Relaxed structures: amorphous Nb28Hf22Te50 oxide

A learned potential made each cell by melting and quenching, and DFT then relaxed it at 0 K.

A cell of the glass, with its volume free (Hf7Nb8O66Te16), relaxed in r2SCAN+rVV10:
97
Lattice="11.3582 0 0 0 11.3582 0 0 0 11.3582" pbc="T T T"
O 5.337 8.766 0.013
O 8.742 1.675 0.324
O 7.115 3.707 0.275
Nb 9.21 3.72 0.476
O 0.199 1.398 0.782
Te 5.758 4.86 0.923
Hf 0.081 8.999 1.081
O 10.944 6.974 1.198
Te 8.946 7.125 1.173
Nb 3.796 9.261 1.235
O 4.726 11.173 1.152
O 10.738 4.073 1.512
O 4.005 7.244 1.513
O 2 8.84 1.671
Te 7.429 1.413 1.835
Te 1.691 1.97 1.75
O 1.622 5.571 2.057
O 6.839 5.761 2.102
O 9.57 8.807 2.095
O 2.363 0.221 2.231
O 8.562 0.045 2.355
O 8.505 2.948 2.463
O 0.03 10.344 2.68
Nb 11.203 5.471 2.801
O 9.333 6.048 2.765
O 4.039 2.238 2.859
Te 2.994 6.648 3.009
O 4.301 9.623 2.992
Nb 4.45 0.41 3.073
O 3.993 5.074 3.06
O 6.1 3.378 3.158
O 6.23 0.623 3.518
O 0.717 1.607 3.464
Hf 9.538 10.195 3.596
Te 7.576 4.295 3.937
O 0.362 7.053 3.988
Hf 1.415 10.981 4.122
O 11.227 4.306 4.25
Nb 4.344 3.624 4.366
O 4.573 7.358 4.447
O 3.378 0.124 4.607
O 8.256 8.919 4.573
O 2.615 3.094 4.749
O 2.23 9.108 4.907
O 9.46 0.332 4.994
O 5.926 4.964 5.019
O 11.048 9.524 5.092
Hf 0.727 2.75 5.211
O 7.986 2.984 5.242
Te 4.092 8.947 5.401
O 5.051 2.523 5.748
Te 0.305 7.835 5.69
O 0.833 0.643 5.762
O 3.608 5.13 5.962
O 9.904 7.122 6.04
Nb 8.161 7.994 6.136
Nb 5.243 6.253 6.312
O 6.252 7.98 6.273
Te 7.005 1.625 6.381
O 10.533 2.339 6.569
Te 10.229 0.44 6.716
O 7.506 5.97 6.83
O 3.754 7.74 6.835
O 1.316 3.72 6.998
Te 3.767 1.481 7.299
O 8.557 9.218 7.43
O 8.498 1.044 7.506
O 6.934 3.174 7.644
O 5.512 0.884 7.736
O 9.636 4.516 7.934
Hf 2.906 4.837 7.908
O 5.016 5.647 8.024
O 3.804 3.08 8.278
Te 7.817 4.726 8.258
O 1.36 6.329 8.347
Hf 11.198 3.259 8.389
O 10.882 9.156 8.578
O 3.077 0.466 8.843
O 11.284 1.303 8.893
Nb 9.065 9.213 9.398
Te 1.195 9.644 9.438
O 1.337 4.05 9.536
O 7.357 8.204 9.619
Te 5.556 7.639 9.898
O 8.982 10.918 9.939
O 3.265 5.776 9.977
Te 1.4 5.902 10.202
O 10.091 3.098 10.255
Te 4.066 0.518 10.579
Hf 10.379 0.978 10.632
O 1.251 8.176 10.591
O 6.189 6.114 10.798
O 9.779 8.43 10.922
O 3.08 10.224 10.872
O 0.229 10.502 10.863
O 9.097 5.482 11.249
O 2.9 1.729 11.351

A cell of the glass, with its volume free (Hf7Nb10O71Te16), relaxed in r2SCAN+rVV10:
104
Lattice="11.5535 0 0 0 11.5535 0 0 0 11.5535" pbc="T T T"
Nb 10.934 8.28 0.03
O 2.439 10.376 0.125
Te 4.073 6.991 0.239
Hf 8.046 9.147 0.157
O 0.205 0.834 0.28
O 6.977 11.215 0.334
Nb 4.51 2.875 0.405
O 9.964 9.866 0.426
O 2.599 5.905 0.487
O 2.723 3.228 0.636
O 6.991 2.43 0.767
O 0.088 4.542 1.026
O 4.684 1.339 1.528
O 10.708 7.135 1.702
O 0.708 8.944 1.706
O 3.761 8.102 1.759
O 5.121 4.144 1.904
Hf 1.976 4.602 1.931
Te 2.297 10.019 1.947
Te 10.998 0.413 2.02
O 8.072 8.682 2.131
Hf 6.574 1.005 2.218
Te 10.416 5.287 2.222
O 10.696 2.242 2.446
O 1.282 0.078 2.554
O 7.348 6.02 2.768
O 5.835 10.793 2.815
O 8.443 0.793 2.881
O 8.289 3.592 3.04
O 2.986 5.923 3.045
Nb 6.281 4.513 3.321
O 0.338 5.645 3.357
O 2.336 3.289 3.46
Hf 0.033 7.867 3.536
Nb 7.817 7.683 3.641
O 6.098 2.357 3.712
O 5.759 8.011 3.672
Nb 9.182 2.247 3.918
Nb 3.887 7.282 3.871
O 1.965 8.164 3.862
O 9.622 7.157 4.068
O 10.884 9.641 4.146
Te 3.339 1.904 4.175
O 5.124 5.648 4.212
O 10.676 0.683 4.374
O 3.916 9.413 4.401
Nb 5.678 9.957 4.451
O 7.583 9.38 4.776
O 10.21 3.461 5.19
O 6.994 4.251 5.239
O 2.001 1.384 5.401
O 5.574 0.155 5.465
O 8.219 1.689 5.506
O 4.252 2.846 5.547
Te 10.375 10.802 5.53
O 7.352 7.037 5.67
O 3.309 7.112 5.794
O 0.423 7.605 5.756
Hf 6.284 2.218 5.868
Te 2.09 8.573 6.122
O 0.532 10.724 6.38
O 5.56 9.276 6.514
Te 10.216 6.633 6.576
Te 6.808 5.402 6.787
O 9.427 8.348 6.833
O 11.287 1.591 6.917
Nb 7.423 8.638 6.933
Te 10.119 3.057 7.033
Nb 1.542 0.756 7.165
O 8.65 5.41 7.331
O 3.132 11.229 7.326
Te 2.545 4.228 7.434
O 11.413 4.395 7.418
O 7.49 10.677 7.447
Hf 5.118 11.061 7.428
O 6.757 3.53 7.459
O 5.672 1.395 7.735
O 2.169 2.463 7.948
O 1.93 8.274 8.072
O 4.22 4.2 8.197
O 10.937 6.826 8.349
O 6.975 7.627 8.27
O 9.853 0.1 8.741
O 1.05 0.254 9.029
O 1.819 5.146 9.023
Te 8.013 11.476 9.118
Hf 5.64 3.02 9.154
O 5.413 10.576 9.398
Te 11.519 5.387 9.498
O 11.031 2.642 9.644
Te 2.177 9.476 9.644
O 7.666 2.965 9.735
O 8.238 9.787 9.802
Nb 11.121 0.933 10.05
O 0.403 9.314 10.224
O 4.829 1.671 10.43
O 3.208 8.018 10.429
O 5.255 4.18 10.744
O 0.345 6.772 10.727
O 9.226 1.141 11.131
O 9.239 7.606 11.13
Te 5.245 10.644 11.291
Te 8.533 2.873 11.365
O 5.955 8.869 11.478

A cell of the glass, with its volume free (Hf7Nb8O66Te16), relaxed in r2SCAN+rVV10:
97
Lattice="11.2927 0 0 0 11.2927 0 0 0 11.2927" pbc="T T T"
O 0.091 1.645 0.106
O 4.803 7.337 0.179
Hf 3.102 8.937 0.321
Te 7.403 0.81 0.513
Te 5.037 5.496 0.531
O 2.211 6.9 0.555
O 10.06 8.029 0.954
O 7.2 8.62 0.963
Te 8.617 4.454 1.136
O 3.01 10.826 1.239
O 10.885 10.849 1.156
O 6.059 2.043 1.744
O 10.148 3.52 1.656
O 8.667 1.373 1.754
O 1.422 8.759 1.849
Hf 10.68 1.48 2.022
O 0.169 5.867 2.096
O 4.154 8.762 2.253
Hf 10.686 9.272 2.426
Nb 1.691 6.963 2.57
O 8.827 5.569 2.728
O 3.327 6.001 2.692
O 8.792 9.874 2.733
O 0.918 2.585 2.934
O 6.2 6.922 2.897
Te 7.167 8.921 2.934
Te 3.378 10.397 2.999
O 5.207 11.124 3.143
O 3.246 1.328 3.303
Te 5.412 1.723 3.458
Te 10.751 4.937 3.625
O 11.239 11.094 3.552
O 0.029 8.089 3.906
Nb 4.529 7.123 3.981
O 9.874 1.928 4.091
O 2.615 7.943 4.081
O 8.145 7.837 4.189
Te 2.133 2.581 4.33
O 7.556 3.87 4.394
O 1.044 5.872 4.38
O 6.991 1.102 4.477
Hf 7.365 5.952 4.477
Nb 8.334 2.324 5.02
O 5.393 5.772 4.96
O 4.983 8.557 4.982
O 9.528 5.697 5.215
Te 11.093 0.157 5.403
O 1.538 1.026 5.393
O 0.656 3.598 5.515
Hf 1.265 7.872 5.516
O 0.459 9.794 5.95
O 2.839 6.245 6.067
O 7.529 6.435 6.555
Nb 1.372 4.833 6.739
Te 9.469 6.94 6.719
Te 3.65 10.616 6.657
O 8.857 2.519 6.762
O 2.997 3.653 6.807
O 0.257 6.596 6.806
O 2.664 8.799 6.825
O 7.827 11.171 6.886
O 4.205 1.275 7.019
Te 7.074 9.654 7.516
Te 4.069 6.733 7.569
O 5.155 10.038 7.626
O 5.221 5.283 7.85
Te 3.901 2.75 8.195
O 0.589 4.14 8.191
O 9.29 6.001 8.318
O 2.656 10.822 8.285
O 7.291 3.858 8.481
O 2.564 5.804 8.458
Hf 7.116 5.853 8.724
Te 8.191 2.262 8.752
Te 1.58 9.252 8.753
O 11.275 0.672 9.001
O 5.845 7.535 8.992
O 2.382 2.256 9.126
O 9.739 3.009 9.444
O 7.101 9.975 9.387
O 2.905 8.169 9.568
Hf 0.427 2.629 9.686
O 10.215 9.245 9.811
O 0.293 6.87 9.859
O 8.058 7.457 9.944
Nb 1.843 5.812 10.321
Nb 9.857 7.425 10.538
O 1.44 9.988 10.538
Nb 10.733 10.987 10.499
O 8.954 0.275 10.633
O 3.712 4.962 10.632
Nb 6.248 8.598 10.567
O 7.308 2.344 10.719
O 6.514 5.36 10.675
O 1.044 4.293 10.829
O 4.839 9.742 10.836
O 9.476 5.545 11.211

A cell of the glass, with its volume free (Hf7Nb10O71Te16), relaxed in r2SCAN+rVV10:
104
Lattice="11.532 0 0 0 11.532 0 0 0 11.532" pbc="T T T"
O 6.646 3.722 0.32
O 2.198 1.051 0.398
Nb 6.069 10.908 0.445
O 3.99 4.971 0.482
O 2.19 7.288 0.507
Hf 7.949 1.962 0.884
O 11.321 5.489 0.872
O 4.812 7.506 0.929
Te 4.931 3.217 0.971
O 6.01 1.325 1.145
O 11.444 2.507 1.063
Te 1.738 2.599 1.371
O 9.121 3.691 1.442
Te 10.633 11.196 1.4
O 9.78 9.519 1.593
O 7.334 7.257 1.708
O 4.656 10.438 1.692
Te 3.738 6.28 1.83
O 7.244 10.015 1.779
O 9.219 0.766 1.917
Te 11.365 7.359 1.929
O 9.635 7.069 2.534
Nb 8.22 8.643 2.575
O 7.423 2.768 2.918
O 5.035 5.304 2.946
O 1.971 1.77 3.048
Te 8.355 4.494 3.137
O 0.625 6.265 3.242
Te 3.934 11.121 3.346
O 0.258 8.922 3.381
O 5.599 0.296 3.798
O 10.092 4.276 3.872
O 2.282 4.381 3.98
O 4.546 2.881 4.163
O 6.944 8.423 4.247
O 4.208 9.478 4.239
O 9.318 9.108 4.253
Nb 0.379 4.76 4.463
Hf 6.324 1.971 4.579
Hf 4.171 4.795 4.765
Nb 2.39 2.359 5.025
O 0.533 2.909 5.034
O 7.665 3.998 5.038
O 4.098 6.835 5.048
Nb 11.336 9.586 5.035
O 7.971 0.862 5.104
O 3.326 0.673 5.244
O 1.597 10.295 5.162
O 8.64 6.497 5.306
O 10.456 11.296 5.296
Nb 5.045 8.351 5.542
Te 9.635 1.464 5.619
Te 8.244 8.336 5.735
O 0.437 5.53 6.063
O 3.126 3.571 6.227
O 10.846 8.227 6.2
O 5.545 4.869 6.295
O 6.102 10.022 6.324
Nb 7.342 5.4 6.394
O 6.518 7.247 6.442
O 5.89 2.096 6.527
O 1.466 1.314 6.697
Te 2.23 11.089 6.796
O 1.647 7.816 7.115
O 4.096 8.531 7.144
O 9.348 1.594 7.464
O 0.546 10.439 7.479
Te 11.519 6.951 7.769
Te 4.996 2.869 7.961
O 7.915 4.663 7.951
O 8.926 7.165 7.985
Te 3.045 7.057 8.204
Te 5.936 10.401 8.17
O 7.21 0.203 8.347
O 4.245 1.176 8.421
Te 0.436 2.636 8.487
O 7.179 9.034 8.572
O 9.552 10.455 8.921
O 1.455 6.233 8.986
O 6.458 2.782 9.146
O 11.046 8.426 9.058
Nb 8.957 8.544 9.15
O 11.157 1.085 9.203
O 2.08 2.498 9.325
Hf 8.844 0.779 9.377
O 3.153 8.427 9.544
Hf 0.094 10.496 9.469
O 2.051 11.239 9.494
Hf 7.477 4.37 9.942
O 11.392 3.717 9.971
Nb 3.219 1.009 10.148
O 6.381 5.983 10.189
O 8.827 2.575 10.604
O 9.146 5.24 10.662
O 4.606 11.473 10.758
O 4.195 2.653 10.89
O 8.507 8.044 10.851
O 5.992 9.359 10.9
O 7.66 0.275 11.098
O 0.902 9.495 11.12
O 10.394 11.317 11.092
Hf 6.591 7.512 11.405
Te 2.683 8.939 11.351
Nb 10.4 4.193 11.522

A cell of the glass, with its volume free (Hf7Nb8O66Te16), relaxed in r2SCAN+rVV10:
97
Lattice="11.2926 0 0 0 11.2926 0 0 0 11.2926" pbc="T T T"
Te 10.374 2.6 0.207
O 8.557 5.567 0.235
O 6.616 8.019 0.156
O 3.947 7.874 0.261
O 2.333 6.094 0.553
O 4.882 10.415 0.62
O 6.178 2.224 0.735
O 7.402 10.963 0.69
Hf 7.222 4.046 0.855
Te 9.903 6.622 0.993
O 2.201 3.268 1.122
O 5.26 4.557 1.225
O 8.856 2.879 1.251
O 11.099 5.13 1.309
Te 0.137 10.371 1.258
O 2.08 11.088 1.271
Nb 5.511 8.562 1.531
Hf 4.226 2.738 1.647
Nb 2.385 8.045 1.595
O 9.519 9.506 1.771
Nb 1.64 4.786 1.98
O 0.785 8.987 2.372
O 3.661 8.975 2.465
O 5.397 7.022 2.593
Te 8.253 10.658 2.57
O 11.015 0.377 2.715
O 7.451 4.887 2.699
O 6.775 9.441 2.679
O 4.009 1.156 2.885
O 1.978 6.711 2.875
O 3.36 4.46 2.952
O 5.499 3.068 3.338
Hf 5.399 5.123 3.337
O 0.912 4.397 3.736
O 9.205 6.532 3.882
O 6.523 0.675 4.285
Te 0.032 1.334 4.383
Te 8.561 4.868 4.405
O 8.673 10.051 4.433
Te 4.803 1.498 4.573
Te 0.654 7.546 4.689
O 2.557 2.561 4.918
O 9.556 1.357 5.037
Nb 2.421 4.325 4.976
O 6.756 5.181 5.021
O 4.223 5.153 5.116
O 1.842 8.883 5.123
O 3.931 11.009 5.253
O 0.715 0.005 5.439
Te 4.957 9.134 5.369
Hf 7.978 0.166 5.617
O 1.622 6.289 5.741
O 5.781 7.385 5.991
Te 8.826 7.58 6.079
O 10.668 8.092 6.093
O 6.468 9.926 6.216
O 9.085 5.661 6.276
Hf 2.266 10.353 6.508
Nb 5.491 5.679 6.7
O 5.372 3.625 6.947
O 1.832 4.141 6.879
O 3.928 9.172 6.935
O 6.348 1.03 7.041
O 8.501 10.888 7.465
O 2.41 0.769 7.644
O 3.905 6.071 7.594
O 7.962 3.103 7.773
Nb 1.978 5.756 7.876
O 6.842 5.639 8.048
O 8.813 7.828 7.953
O 1.402 9.408 8.103
O 10.884 0.887 8.236
Te 6.136 2.481 8.218
O 0.424 6.723 8.29
Hf 6.515 10.433 8.266
Te 1.185 1.815 8.586
O 6.044 8.418 8.665
Te 8.466 4.623 8.853
O 2.594 7.373 9.333
Hf 9.423 11.186 9.268
Nb 0.642 8.348 9.438
O 5.113 11.189 9.436
O 2.405 4.831 9.473
O 7.414 0.81 9.562
Te 7.553 7.825 9.586
O 10.586 9.628 9.678
O 7.933 9.685 9.703
O 9.92 3.383 9.845
O 7.16 4.027 10.081
O 1.489 1.035 10.273
Te 3.625 6.246 10.415
O 10.61 7.075 10.638
Te 3.078 11.068 10.936
O 9.877 0.862 11.013
Nb 6.1 0.538 11.094
O 1.405 8.79 11.197
O 4.022 1.398 11.281

A cell of the glass, with its volume free (Hf7Nb10O71Te16), relaxed in r2SCAN+rVV10:
104
Lattice="11.491 0 0 0 11.491 0 0 0 11.491" pbc="T T T"
O 2.285 10.005 0.138
Nb 9.553 10.81 0.147
O 2.025 1.292 0.187
O 11.337 11.361 0.16
O 1.19 4.015 0.336
O 10.795 8.848 0.331
Te 7.455 6.049 0.39
O 5.787 1.887 0.52
O 6.709 4.339 0.496
Te 0.405 2.296 0.612
O 9.358 5.972 0.587
Hf 1.281 8.45 0.77
O 8.946 1.162 0.966
Nb 2.784 4.913 1.054
O 2.404 6.855 1.254
O 5.753 9.57 1.342
O 3.643 3.331 1.662
O 8.819 10.025 1.726
O 4.584 5.656 1.92
Te 4.292 0.029 2.071
Hf 5.645 3.47 2.058
O 9.831 3.638 2.063
O 0.801 2.306 2.454
Te 9.838 5.644 2.611
O 7.895 5.66 2.555
Nb 9.057 2.077 2.741
Te 4.332 7.404 2.696
O 0.729 8.865 2.662
O 7.385 2.718 2.753
O 5.175 1.478 2.927
O 1.817 4.835 2.903
O 2.588 0.415 2.99
O 10.42 0.434 3.034
O 9.653 7.66 3.064
Te 7.821 9.797 3.34
O 7.51 0.167 3.635
O 4.744 10.563 3.64
O 5.876 7.214 3.728
Te 2.203 2.072 3.825
O 5.77 4.348 3.936
O 3.124 7.089 4.124
Nb 11.009 8.585 4.061
O 9.371 9.841 4.407
O 9.647 2.297 4.573
O 9.244 5.44 4.626
Nb 1.892 5.506 4.564
Hf 7.146 5.878 4.564
O 0.458 6.92 4.575
Hf 5.751 0.468 4.854
Te 10.598 0.581 4.885
O 0.945 1.302 5.029
O 4.07 1.813 5.14
O 0.19 10.084 5.177
O 0.513 4.591 5.483
O 3.316 4.697 5.486
O 6.661 2.217 5.621
Hf 4.939 3.599 5.646
O 6.554 10.121 5.569
O 7.58 7.556 5.653
O 10.365 7.937 6.035
Hf 10.657 5.958 6.127
Te 2.903 9.229 6.155
O 6.527 5.021 6.337
O 4.121 7.939 6.825
Nb 7.172 8.904 6.862
O 5.571 0.444 7
O 1.401 8.701 7.072
Hf 10.933 9.523 7.132
O 8.543 1.068 7.408
O 9.098 5.616 7.441
O 8.792 9.506 7.426
Nb 6.946 1.885 7.5
O 3.305 10.504 7.497
O 4.992 3.059 7.614
O 11.13 0.021 7.652
O 0.372 6.131 7.815
O 6.63 7.237 8.034
Nb 7.434 5.371 8.126
O 2.676 4.24 8.339
O 5.673 9.463 8.291
O 7.497 3.473 8.452
Te 10.411 1.487 8.569
Nb 4.723 11.237 8.629
Nb 4.714 7.396 8.67
O 5.205 5.426 8.805
O 2.851 6.916 8.906
O 11.208 9.081 9.049
O 6.225 1.11 9.256
Te 4.235 3.796 9.267
Te 1.445 5.69 9.285
O 3.305 0.724 9.431
O 0.527 1.674 9.664
O 9.437 0.628 9.917
O 7.774 5.774 9.99
Te 10.273 7.961 10.207
Te 1.619 11.44 10.321
O 4.924 7.911 10.414
O 8.962 9.465 10.378
O 4.896 10.599 10.475
O 0.687 7.219 10.619
O 3.452 5.039 10.812
Te 7.294 1.623 10.964
Te 6.27 9.455 11.056
O 7.383 11.223 11.242
